Relaxed structures from a DFT study of interstitial C near the interface of SiO2 on the polar faces of 4H-SiC

They can include metastable forms and reference structures, such as a clean host or a free molecule. Learned potentials proposed many of the starting structures, and made any amorphous part.

A periodic cell (C92H8O63Si120, charge +2), relaxed in r2SCAN:
283
Lattice="11.0972 0 0 -0.4268 11.089 0 -0.8096 0.6209 25.9901" pbc="T T T"
C 4.057 4.644 0.479
C 4.926 1.642 0.625
C 3.17 7.633 0.608
C 10.851 0.113 0.737
C 7.959 1.047 0.711
C 1.876 2.386 0.728
C 0.968 5.308 0.705
C 6.157 6.877 0.672
C 8.278 9.033 0.681
C 2.314 10.566 0.735
C 10.01 3.056 0.761
C 7.029 3.898 0.751
C 9.184 6.079 0.785
C 0.184 8.296 0.784
C 5.3 9.825 0.762
Si 2.751 5.861 1.137
Si 3.614 2.906 1.186
Si 5.734 5.146 1.247
Si 7.033 10.325 1.23
Si 1.456 0.666 1.348
Si 6.59 2.182 1.306
Si 8.739 4.33 1.343
Si 7.852 7.331 1.321
Si 4.875 8.094 1.302
Si 1.896 8.825 1.316
Si 9.982 9.505 1.349
Si 4.027 11.05 1.327
Si 0.601 3.585 1.352
Si -0.225 6.594 1.408
Si 9.639 1.365 1.453
C 3.602 2.904 3.124
C 2.746 5.85 3.108
C 1.467 0.674 3.243
C 6.593 2.164 3.22
C 0.616 3.613 3.244
C 8.74 4.378 3.225
C 5.725 5.135 3.157
C 7.874 7.329 3.216
C 4.876 8.084 3.198
C 1.904 8.813 3.217
C 9.999 9.527 3.243
C 7.034 10.316 3.168
C 4.028 11.043 3.219
C 9.611 1.385 3.295
C -0.221 6.583 3.27
Si 6.164 0.418 3.806
Si 3.179 1.186 3.825
Si 8.333 2.649 3.8
Si 5.278 3.422 3.751
Si 2.334 4.134 3.795
Si 7.436 5.606 3.816
Si 4.439 6.358 3.792
Si 1.496 7.08 3.829
Si 6.588 8.577 3.812
Si 3.602 9.314 3.841
Si 0.211 1.9 3.897
Si 10.452 4.857 3.859
Si 9.581 7.811 3.866
Si 0.617 10.031 3.859
Si 8.726 10.754 3.869
C 6.169 0.437 5.734
C 3.178 1.18 5.747
C 8.351 2.66 5.692
C 5.265 3.436 5.658
C 2.339 4.127 5.729
C 10.453 4.863 5.749
C 7.439 5.605 5.725
C 4.443 6.365 5.709
C 1.496 7.08 5.736
C 6.585 8.579 5.728
C 0.194 1.898 5.789
C 9.583 7.812 5.76
C 3.607 9.32 5.751
C 0.619 10.033 5.766
C 8.723 10.759 5.766
Si 6.595 2.215 5.998
Si 8.746 4.391 6.33
Si 5.717 5.15 6.319
Si 7.865 7.338 6.347
Si 1.475 0.668 6.392
Si 9.578 1.388 6.368
Si 3.601 2.89 6.366
Si 0.635 3.631 6.369
Si 2.758 5.848 6.372
Si -0.211 6.589 6.357
Si 4.878 8.082 6.358
Si 1.905 8.801 6.377
Si 10.011 9.532 6.389
Si 7.022 10.286 6.379
Si 4.024 11.04 6.372
C 6.681 2.58 7.817
C 8.773 4.386 8.226
C 5.693 5.166 8.224
C -0.203 6.584 8.242
C 7.861 7.318 8.235
C 1.475 0.666 8.294
C 9.556 1.383 8.266
C 3.622 2.872 8.295
C 0.633 3.624 8.258
C 2.756 5.83 8.28
C 4.87 8.071 8.265
C 1.898 8.779 8.277
C 10.009 9.53 8.285
C 7.011 10.226 8.292
C 4.001 10.98 8.29
C 6.466 1.668 8.668
Si 9.19 6.139 8.839
Si 1.884 2.402 8.939
Si 10.04 3.099 8.875
Si 7.053 4.118 8.856
Si 4.021 4.607 8.942
Si 1.05 5.343 8.922
Si 6.15 6.872 8.902
Si 3.178 7.554 8.93
Si 0.196 8.294 8.914
Si 8.313 9.001 8.92
Si 2.29 10.484 8.933
Si -0.652 11.253 8.924
Si 5.292 9.76 8.953
Si 8.028 0.703 9.079
Si 4.639 1.539 9.107
C 10.045 3.078 10.731
C 6.979 3.828 10.664
C 9.158 6.105 10.685
C 1.897 2.401 10.847
C 4.03 4.595 10.844
C 1.044 5.333 10.832
C 6.159 6.82 10.796
C 3.185 7.556 10.836
C 0.185 8.283 10.804
C 8.292 9.025 10.815
C 2.316 10.506 10.821
C -0.671 11.262 10.818
C 7.904 0.88 10.92
C 5.303 9.774 10.854
C 4.831 1.626 10.961
Si 8.739 4.341 11.131
Si 1.467 0.663 11.443
Si 5.756 5.084 11.417
Si -0.261 6.551 11.426
Si 7.877 7.28 11.421
Si 10.011 9.528 11.43
Si 9.613 1.416 11.526
Si 6.597 2.144 11.487
Si 0.597 3.617 11.487
Si 2.753 5.836 11.484
Si 4.889 8.042 11.5
Si 1.884 8.78 11.451
Si 7.013 10.231 11.51
Si 3.998 10.954 11.548
Si 3.566 2.907 11.569
C 8.72 4.321 12.85
C 1.471 0.666 13.293
C 5.807 5.063 13.286
C -0.296 6.521 13.321
C 7.892 7.254 13.311
C 1.867 8.782 13.32
C 10.009 9.546 13.293
C 6.609 2.162 13.402
C 0.553 3.615 13.431
C 2.772 5.846 13.384
C 4.91 8.037 13.434
C 7.012 10.255 13.377
C 4.007 10.955 13.444
C 9.584 1.44 13.477
C 3.567 2.913 13.506
Si 7.625 5.424 13.832
Si 8.347 2.867 13.923
Si 10.183 4.781 13.88
Si 1.409 7.059 13.933
Si 9.587 7.802 13.885
Si 0.611 10.034 13.924
Si 6.158 0.408 14.007
Si 3.154 1.131 14.007
Si 0.227 1.865 14.039
Si 5.338 3.401 14.001
Si 4.543 6.281 13.956
Si 6.652 8.501 14.014
Si 8.725 10.759 13.978
Si 2.228 4.19 14.086
Si 3.543 9.191 14.08
C 8.707 4.397 15.176
H 1.245 7.133 15.378
O 9.531 7.934 15.51
O 6.045 0.434 15.611
O 2.956 1.009 15.63
O 5.517 3.613 15.621
O 4.792 6.142 15.575
O 6.985 8.538 15.637
O 0.66 10.208 15.563
O 8.727 10.501 15.601
O 0.441 1.66 15.688
O 1.959 4.479 15.687
O 3.311 8.915 15.682
Si 8.482 8.992 16.182
Si 1.529 0.535 16.27
H 8.689 4.438 16.261
Si 5.177 4.897 16.561
Si 2.379 5.116 17.136
O 2.432 6.731 17.12
Si 6.222 0.735 17.183
H 10.423 1.789 17.156
Si 3.071 8.226 17.157
O 7.451 1.772 17.316
O 3.859 4.54 17.419
O 6.263 5.271 17.684
O 8.756 8.951 17.742
O 4.885 1.438 17.779
O 4.542 8.159 17.804
O 6.084 10.382 17.875
O 1.225 11.496 17.862
O 10.01 1.515 17.984
O 2.083 9.096 18.092
O 1.478 4.555 18.35
Si 8.598 2.149 18.398
O 8.718 3.772 18.511
O 8.946 6.474 18.709
Si 5.575 9.05 18.659
Si 8.386 7.973 18.976
Si 1.468 10.311 18.976
O 6.773 8.049 19.07
Si 4.55 2.201 19.178
O 2.986 2.584 19.293
Si 5.882 5.026 19.289
O 5.484 3.471 19.435
Si 8.704 5.067 19.491
Si 1.873 3.678 19.675
O 0.042 10.005 19.651
O 8.131 1.453 19.783
H 4.83 5.921 19.758
O 4.838 9.545 19.991
O 0.524 2.967 20.223
O 7.235 5.215 20.157
O 2.488 10.649 20.206
O 4.953 1.149 20.328
O 9.037 8.574 20.312
O 9.812 4.861 20.64
Si 4.044 10.747 20.696
Si 10.078 9.695 20.829
O 2.427 4.642 20.884
Si 8.654 1.168 21.28
Si -0.523 3.594 21.305
O 9.241 10.991 21.313
O 9.501 2.479 21.736
O 1.052 6.709 21.741
O -0.225 9.049 22.086
O 7.342 0.924 22.218
Si 1.639 5.254 22.167
O 4.516 10.639 22.245
O 0.398 4.227 22.506
Si 0.196 7.65 22.741
Si 5.616 11.515 23.065
O 9.964 6.808 23.182
O 2.524 5.525 23.5
O 5.214 1.568 23.822
O 1.136 7.918 24.044
O 8.817 4.479 24.087
O 4.116 3.711 24.209
O 3.934 8.189 24.249
O 9.765 2.043 24.304
O 5.085 5.997 24.296
O 6.683 8.253 24.253
O 2.39 10.125 24.318
O 8.71 10.379 24.313
O 6.157 10.665 24.322
O -0.002 11.243 24.309
O 2.61 1.6 24.352
Si 9.589 5.891 24.444
Si 3.679 5.188 24.576
Si 4.069 2.213 24.721
Si 2.439 8.568 24.74
Si 5.323 7.525 24.786
Si 7.319 9.674 24.811
Si 1.496 11.327 24.874
Si 9.632 11.632 24.855
Si 8.793 3.134 25.015
O 7.439 2.153 25.308
O -0.1 5.661 25.271
O 8.561 6.795 25.333
H 0.974 3.015 25.623
H 6.247 4.501 25.645
H -0.644 8.871 25.678
H 4.456 10.454 25.659

A periodic cell (C92H8O63Si120, net moment 2 μB), relaxed in r2SCAN:
283
Lattice="11.0972 0 0 -0.4268 11.089 0 -0.8096 0.6209 25.9901" pbc="T T T"
C 4.076 4.619 0.488
C 4.942 1.622 0.622
C 3.186 7.605 0.598
C 10.864 0.094 0.74
C 7.977 1.023 0.703
C 1.899 2.366 0.742
C 7.053 3.878 0.741
C 0.986 5.284 0.71
C 6.179 6.841 0.665
C 8.296 9.002 0.668
C 5.318 9.798 0.75
C 2.329 10.543 0.73
C 10.029 3.035 0.765
C 9.199 6.047 0.797
C 0.192 8.267 0.767
Si 3.638 2.883 1.216
Si 2.767 5.836 1.151
Si 7.054 10.298 1.227
Si 6.613 2.165 1.305
Si 5.756 5.112 1.268
Si 7.87 7.301 1.328
Si 4.899 8.062 1.292
Si 1.902 8.797 1.301
Si 4.047 11.026 1.329
Si 1.472 0.644 1.357
Si 0.619 3.563 1.369
Si 8.753 4.3 1.371
Si -0.211 6.567 1.417
Si 9.998 9.479 1.35
Si 9.647 1.349 1.473
C 3.631 2.883 3.147
C 2.762 5.826 3.109
C 7.065 10.286 3.141
C 1.482 0.654 3.241
C 6.613 2.147 3.187
C 0.631 3.594 3.249
C 8.749 4.34 3.246
C 5.745 5.09 3.171
C 7.891 7.3 3.213
C 4.903 8.039 3.169
C 1.906 8.783 3.184
C 10.019 9.502 3.235
C 4.054 11.014 3.211
C 9.616 1.374 3.311
C -0.209 6.555 3.272
Si 6.22 0.419 3.782
Si 3.197 1.164 3.835
Si 5.323 3.366 3.82
Si 2.351 4.111 3.812
Si 7.451 5.577 3.838
Si 4.464 6.316 3.798
Si 1.508 7.058 3.834
Si 6.608 8.553 3.806
Si 3.616 9.255 3.785
Si 0.222 1.882 3.909
Si 8.308 2.618 3.873
Si 10.457 4.829 3.88
Si 9.596 7.789 3.872
Si 0.636 10.01 3.858
Si 8.748 10.734 3.872
C 6.249 0.409 5.644
C 3.617 9.222 5.647
C 5.321 3.359 5.728
C 2.35 4.111 5.73
C 7.45 5.581 5.734
C 4.467 6.309 5.705
C 1.502 7.069 5.739
C 6.605 8.548 5.714
C 3.213 1.142 5.759
C 0.212 1.887 5.788
C 8.298 2.62 5.762
C 10.449 4.84 5.762
C 9.597 7.797 5.758
C 0.641 10.02 5.759
C 8.755 10.741 5.756
Si 4.12 10.942 6.141
Si 4.901 8.026 6.34
Si 1.49 0.654 6.409
Si 9.581 1.386 6.38
Si 6.58 2.111 6.366
Si 3.626 2.882 6.393
Si 0.644 3.621 6.381
Si 8.733 4.348 6.366
Si 5.74 5.086 6.352
Si 2.769 5.839 6.375
Si -0.206 6.571 6.365
Si 7.878 7.312 6.354
Si 1.931 8.802 6.375
Si 10.033 9.521 6.391
Si 7.053 10.261 6.366
C 4.413 10.654 7.87
C 8.726 4.352 8.248
C 5.733 5.079 8.242
C -0.208 6.588 8.246
C 7.879 7.316 8.234
C 4.922 7.96 8.248
C 1.38 0.709 8.303
C 9.531 1.402 8.258
C 6.537 2.104 8.271
C 3.57 2.985 8.296
C 0.627 3.644 8.264
C 2.746 5.888 8.279
C 1.93 8.842 8.287
C 10.043 9.531 8.281
C 7.116 10.247 8.271
C 4.089 0.301 8.754
Si 6.995 3.84 8.844
Si 9.17 6.107 8.831
Si 7.844 0.907 8.928
Si 1.883 2.428 8.944
Si 10.025 3.109 8.858
Si 4.012 4.672 8.926
Si 1.049 5.36 8.917
Si 6.191 6.775 8.889
Si 3.198 7.596 8.928
Si 0.215 8.301 8.907
Si 8.352 9.022 8.905
Si 5.473 9.622 8.88
Si 10.371 11.285 8.918
Si 4.841 1.874 9.092
Si 2.119 10.56 9.058
C 10.038 3.103 10.725
C 6.978 3.858 10.702
C 9.155 6.123 10.684
C 7.851 0.936 10.845
C 4.021 4.643 10.843
C 1.042 5.355 10.832
C 6.162 6.834 10.791
C 3.177 7.593 10.84
C 0.18 8.299 10.805
C 8.291 9.048 10.803
C 5.299 9.793 10.784
C -0.703 11.289 10.817
C 1.895 2.421 10.86
C 2.234 10.521 10.915
C 4.875 1.742 10.983
Si 8.723 4.364 11.124
Si 5.76 5.104 11.409
Si -0.27 6.569 11.414
Si 7.875 7.304 11.401
Si 10 9.552 11.417
Si 7.006 10.287 11.444
Si 3.992 11.026 11.446
Si 1.422 0.699 11.471
Si 9.561 1.439 11.476
Si 6.606 2.194 11.514
Si 0.588 3.636 11.479
Si 2.749 5.869 11.478
Si 4.891 8.073 11.467
Si 1.864 8.796 11.481
Si 3.574 2.95 11.565
C 8.724 4.348 12.851
C 1.447 0.7 13.318
C 5.801 5.091 13.292
C -0.301 6.546 13.318
C 7.887 7.282 13.299
C 1.854 8.797 13.348
C 10.002 9.571 13.288
C 7.004 10.288 13.336
C 6.617 2.193 13.437
C 0.547 3.643 13.438
C 2.764 5.875 13.388
C 4.906 8.068 13.413
C 4.005 10.992 13.397
C 9.568 1.468 13.461
C 3.558 2.946 13.516
Si 7.623 5.452 13.822
Si 8.345 2.896 13.925
Si 10.179 4.811 13.877
Si 4.539 6.314 13.942
Si 1.399 7.078 13.942
Si 9.58 7.827 13.869
Si 0.597 10.058 13.927
Si 8.71 10.79 13.949
Si 6.15 0.434 13.98
Si 3.148 1.157 13.987
Si 0.205 1.895 14.037
Si 5.335 3.428 14.002
Si 6.647 8.537 13.977
Si 3.544 9.231 14.05
Si 2.226 4.214 14.082
C 8.71 4.432 15.177
H 1.223 7.129 15.388
O 9.52 7.958 15.501
O 6.033 0.418 15.598
O 2.951 1.024 15.62
O 5.504 3.648 15.632
O 4.778 6.185 15.574
O 6.97 8.572 15.612
O 0.643 10.23 15.575
O 8.709 10.531 15.582
O 0.421 1.688 15.699
O 1.966 4.503 15.696
O 3.328 8.957 15.671
Si 8.466 9.019 16.151
Si 1.521 0.563 16.254
H 8.692 4.481 16.263
Si 5.173 4.941 16.55
H 10.403 1.769 17.12
Si 2.383 5.153 17.129
O 2.428 6.769 17.126
Si 3.079 8.26 17.13
Si 6.213 0.743 17.156
O 7.439 1.783 17.31
O 3.866 4.593 17.436
O 6.262 5.312 17.68
O 8.734 8.969 17.719
O 4.879 1.451 17.761
O 4.543 8.177 17.798
O 1.646 0.439 17.855
O 6.081 10.406 17.883
O 10.003 1.534 17.97
O 2.101 9.131 18.084
Si 8.589 2.157 18.386
O 1.487 4.595 18.355
O 8.704 3.78 18.517
O 8.939 6.486 18.702
Si 5.572 9.069 18.652
Si 8.38 7.991 18.952
Si 1.475 10.342 18.958
O 6.769 8.069 19.074
Si 4.555 2.219 19.156
O 2.992 2.607 19.282
Si 5.878 5.048 19.275
O 5.491 3.488 19.414
Si 8.696 5.08 19.486
O 0.056 10.017 19.648
Si 1.881 3.703 19.666
O 8.137 1.457 19.775
H 4.826 5.933 19.764
O 4.831 9.56 19.987
O 0.529 2.99 20.207
O 7.227 5.235 20.153
O 2.49 10.685 20.196
O 4.963 1.171 20.309
O 9.044 8.587 20.286
O 9.805 4.872 20.636
Si 4.047 10.773 20.685
Si 10.087 9.697 20.817
O 2.439 4.645 20.891
Si 8.661 1.171 21.272
Si -0.52 3.605 21.294
O 9.25 10.995 21.303
O 9.511 2.483 21.722
O 1.053 6.702 21.739
O -0.229 9.034 22.073
O 7.35 0.929 22.209
Si 1.649 5.253 22.176
O 4.517 10.666 22.233
O 0.403 4.227 22.497
Si 0.197 7.641 22.744
Si 5.629 11.516 23.067
O 9.971 6.796 23.191
O 2.528 5.522 23.508
O 5.238 1.567 23.837
O 1.149 7.913 24.031
O 8.852 4.448 24.079
O 4.093 3.689 24.192
O 3.952 8.165 24.242
O 6.694 8.229 24.24
O 2.628 1.567 24.339
O 9.798 2.024 24.3
O 5.09 5.97 24.283
O 2.407 10.101 24.313
O 8.72 10.367 24.303
O 6.172 10.635 24.296
O 0.012 11.213 24.308
Si 9.603 5.867 24.455
Si 3.684 5.167 24.59
Si 4.074 2.197 24.731
Si 2.458 8.544 24.741
Si 5.34 7.493 24.787
Si 7.334 9.65 24.807
Si 1.511 11.301 24.878
Si 9.648 11.612 24.864
Si 8.823 3.11 25.025
O 7.475 2.122 25.297
O -0.081 5.655 25.27
O 8.555 6.745 25.338
H 1.006 3.002 25.637
H 6.284 4.503 25.636
H 4.471 10.433 25.648
H -0.652 8.833 25.663

A periodic cell (C92H8O63Si120, net moment 2 μB), relaxed in r2SCAN:
283
Lattice="11.0972 0 0 -0.4268 11.089 0 -0.8096 0.6209 25.9901" pbc="T T T"
C 4.074 4.62 0.489
C 4.94 1.624 0.623
C 3.184 7.607 0.599
C 10.863 0.095 0.741
C 7.976 1.025 0.705
C 1.897 2.368 0.743
C 7.051 3.88 0.742
C 0.984 5.286 0.711
C 6.178 6.843 0.666
C 8.294 9.004 0.669
C 2.327 10.545 0.731
C 10.028 3.037 0.766
C 9.197 6.049 0.798
C 0.19 8.268 0.768
C 5.317 9.8 0.75
Si 3.636 2.885 1.217
Si 2.766 5.838 1.152
Si 7.053 10.3 1.228
Si 6.611 2.167 1.306
Si 5.755 5.114 1.269
Si 7.869 7.303 1.329
Si 4.897 8.063 1.292
Si 1.9 8.799 1.302
Si 4.045 11.028 1.33
Si 1.471 0.646 1.358
Si 0.617 3.564 1.37
Si 8.751 4.301 1.373
Si -0.213 6.569 1.418
Si 9.997 9.48 1.351
Si 9.645 1.35 1.474
C 3.63 2.884 3.148
C 2.76 5.828 3.11
C 7.063 10.287 3.142
C 1.48 0.655 3.242
C 6.611 2.148 3.188
C 8.748 4.342 3.248
C 5.743 5.091 3.172
C 7.89 7.302 3.214
C 4.902 8.041 3.17
C 1.905 8.785 3.185
C 10.017 9.504 3.236
C 4.052 11.016 3.212
C 9.614 1.376 3.312
C 0.629 3.596 3.25
C -0.211 6.557 3.273
Si 6.218 0.42 3.783
Si 3.195 1.165 3.836
Si 5.322 3.368 3.821
Si 2.349 4.112 3.813
Si 7.449 5.579 3.839
Si 4.462 6.317 3.799
Si 1.506 7.06 3.835
Si 6.606 8.555 3.807
Si 3.614 9.256 3.787
Si 0.221 1.883 3.911
Si 8.306 2.619 3.874
Si 10.455 4.831 3.881
Si 9.594 7.791 3.873
Si 0.635 10.012 3.859
Si 8.747 10.736 3.873
C 6.247 0.41 5.645
C 3.615 9.223 5.648
C 5.319 3.36 5.729
C 2.349 4.112 5.731
C 7.449 5.583 5.735
C 4.465 6.311 5.706
C 1.5 7.071 5.74
C 6.604 8.55 5.716
C 3.212 1.144 5.76
C 0.21 1.889 5.79
C 8.296 2.621 5.763
C 10.448 4.842 5.763
C 9.595 7.799 5.759
C 0.639 10.021 5.76
C 8.754 10.743 5.757
Si 4.118 10.943 6.142
Si 4.899 8.028 6.341
Si 1.489 0.656 6.411
Si 9.579 1.388 6.382
Si 6.578 2.113 6.367
Si 3.624 2.883 6.394
Si 0.643 3.623 6.382
Si 8.731 4.35 6.368
Si 5.738 5.088 6.354
Si 2.768 5.841 6.376
Si -0.208 6.573 6.367
Si 7.876 7.314 6.355
Si 1.93 8.804 6.376
Si 10.031 9.522 6.392
Si 7.051 10.263 6.367
C 4.411 10.656 7.872
C 8.724 4.354 8.249
C 5.731 5.08 8.244
C -0.21 6.589 8.247
C 7.877 7.317 8.235
C 4.921 7.962 8.25
C 1.378 0.711 8.304
C 9.529 1.404 8.259
C 6.535 2.106 8.272
C 3.568 2.987 8.297
C 0.625 3.646 8.266
C 2.744 5.89 8.28
C 1.928 8.844 8.289
C 10.041 9.533 8.283
C 7.114 10.249 8.272
C 4.087 0.303 8.755
Si 6.993 3.842 8.845
Si 9.168 6.108 8.832
Si 7.842 0.909 8.929
Si 1.881 2.43 8.945
Si 10.023 3.111 8.859
Si 4.01 4.674 8.927
Si 1.047 5.362 8.918
Si 6.189 6.777 8.89
Si 3.196 7.598 8.929
Si 0.213 8.303 8.909
Si 8.35 9.024 8.906
Si 5.471 9.624 8.881
Si 10.369 11.287 8.919
Si 4.838 1.876 9.093
Si 2.117 10.562 9.059
C 10.035 3.105 10.726
C 6.976 3.86 10.704
C 9.153 6.125 10.685
C 7.849 0.938 10.846
C 4.018 4.645 10.844
C 1.04 5.357 10.834
C 6.16 6.835 10.792
C 3.175 7.595 10.841
C 0.178 8.301 10.806
C 8.289 9.05 10.805
C 5.297 9.795 10.785
C -0.705 11.291 10.819
C 1.893 2.423 10.862
C 2.232 10.523 10.916
C 4.873 1.743 10.984
Si 8.721 4.366 11.126
Si 5.758 5.106 11.411
Si -0.272 6.57 11.416
Si 7.873 7.306 11.402
Si 9.998 9.554 11.418
Si 7.004 10.289 11.446
Si 3.99 11.027 11.447
Si 1.42 0.701 11.472
Si 9.559 1.441 11.477
Si 6.604 2.196 11.515
Si 0.586 3.638 11.48
Si 2.747 5.871 11.479
Si 4.889 8.075 11.469
Si 1.861 8.798 11.482
Si 3.572 2.952 11.566
C 8.722 4.349 12.852
C 1.445 0.701 13.319
C 5.799 5.093 13.294
C -0.303 6.548 13.32
C 7.885 7.283 13.3
C 1.852 8.799 13.349
C 9.999 9.572 13.29
C 7.002 10.289 13.337
C 6.615 2.194 13.439
C 0.545 3.645 13.44
C 2.762 5.877 13.39
C 4.904 8.07 13.414
C 4.003 10.994 13.398
C 9.565 1.47 13.463
C 3.556 2.948 13.517
Si 7.62 5.453 13.823
Si 8.343 2.897 13.927
Si 10.177 4.812 13.879
Si 4.536 6.316 13.944
Si 1.397 7.08 13.943
Si 9.578 7.828 13.87
Si 0.595 10.06 13.929
Si 6.148 0.435 13.982
Si 3.146 1.159 13.988
Si 0.203 1.897 14.039
Si 5.333 3.43 14.003
Si 6.645 8.539 13.978
Si 8.708 10.791 13.951
Si 2.224 4.216 14.083
Si 3.542 9.233 14.051
C 8.707 4.434 15.179
H 1.221 7.132 15.389
O 9.518 7.96 15.502
O 6.032 0.418 15.599
O 2.95 1.025 15.622
O 5.502 3.65 15.634
O 4.776 6.187 15.575
O 6.967 8.573 15.613
O 0.642 10.231 15.577
O 8.707 10.532 15.584
O 0.42 1.69 15.701
O 1.964 4.505 15.698
O 3.327 8.958 15.673
Si 8.463 9.02 16.152
Si 1.519 0.564 16.256
H 8.69 4.484 16.264
Si 5.171 4.944 16.551
H 10.4 1.769 17.12
Si 2.381 5.155 17.131
O 2.425 6.771 17.127
Si 3.077 8.261 17.132
Si 6.209 0.743 17.157
O 7.433 1.785 17.313
O 3.864 4.595 17.438
O 6.261 5.315 17.681
O 8.731 8.969 17.72
O 4.873 1.446 17.763
O 4.541 8.177 17.8
O 1.644 0.441 17.857
O 6.08 10.405 17.883
O 9.997 1.531 17.968
O 2.101 9.134 18.085
Si 8.586 2.157 18.386
O 1.485 4.596 18.357
O 8.705 3.78 18.516
O 8.937 6.487 18.703
Si 5.57 9.069 18.654
Si 8.378 7.991 18.954
Si 1.474 10.344 18.96
O 6.767 8.069 19.077
Si 4.553 2.219 19.156
O 2.991 2.609 19.283
Si 5.877 5.047 19.275
O 5.491 3.486 19.41
Si 8.695 5.08 19.487
O 0.055 10.018 19.649
Si 1.879 3.704 19.667
O 8.135 1.458 19.777
H 4.824 5.93 19.766
O 4.829 9.562 19.987
O 0.528 2.991 20.208
O 7.226 5.233 20.153
O 2.488 10.687 20.198
O 4.96 1.173 20.312
O 9.043 8.588 20.287
O 9.804 4.871 20.636
Si 4.046 10.775 20.686
Si 10.085 9.698 20.818
O 2.438 4.646 20.893
Si 8.66 1.172 21.273
Si -0.521 3.605 21.296
O 9.248 10.995 21.303
O 9.51 2.483 21.723
O 1.052 6.703 21.74
O -0.231 9.035 22.074
O 7.348 0.931 22.21
Si 1.647 5.253 22.177
O 4.516 10.667 22.234
O 0.402 4.228 22.498
Si 0.195 7.642 22.745
Si 5.627 11.517 23.069
O 9.969 6.797 23.191
O 2.525 5.522 23.51
O 5.236 1.567 23.839
O 1.147 7.915 24.032
O 8.85 4.449 24.08
O 4.093 3.691 24.193
O 3.951 8.166 24.243
O 6.692 8.23 24.241
O 2.626 1.569 24.34
O 9.796 2.025 24.301
O 5.088 5.971 24.284
O 2.406 10.104 24.314
O 8.719 10.369 24.304
O 6.171 10.636 24.296
O 0.01 11.214 24.309
Si 9.601 5.869 24.456
Si 3.683 5.168 24.591
Si 4.073 2.199 24.733
Si 2.456 8.546 24.742
Si 5.338 7.495 24.788
Si 7.332 9.651 24.808
Si 1.51 11.303 24.879
Si 9.647 11.613 24.865
Si 8.821 3.111 25.026
O 7.473 2.124 25.298
O -0.083 5.657 25.27
O 8.553 6.746 25.339
H 1.004 3.003 25.638
H 6.282 4.505 25.637
H 4.469 10.435 25.648
H -0.654 8.834 25.664
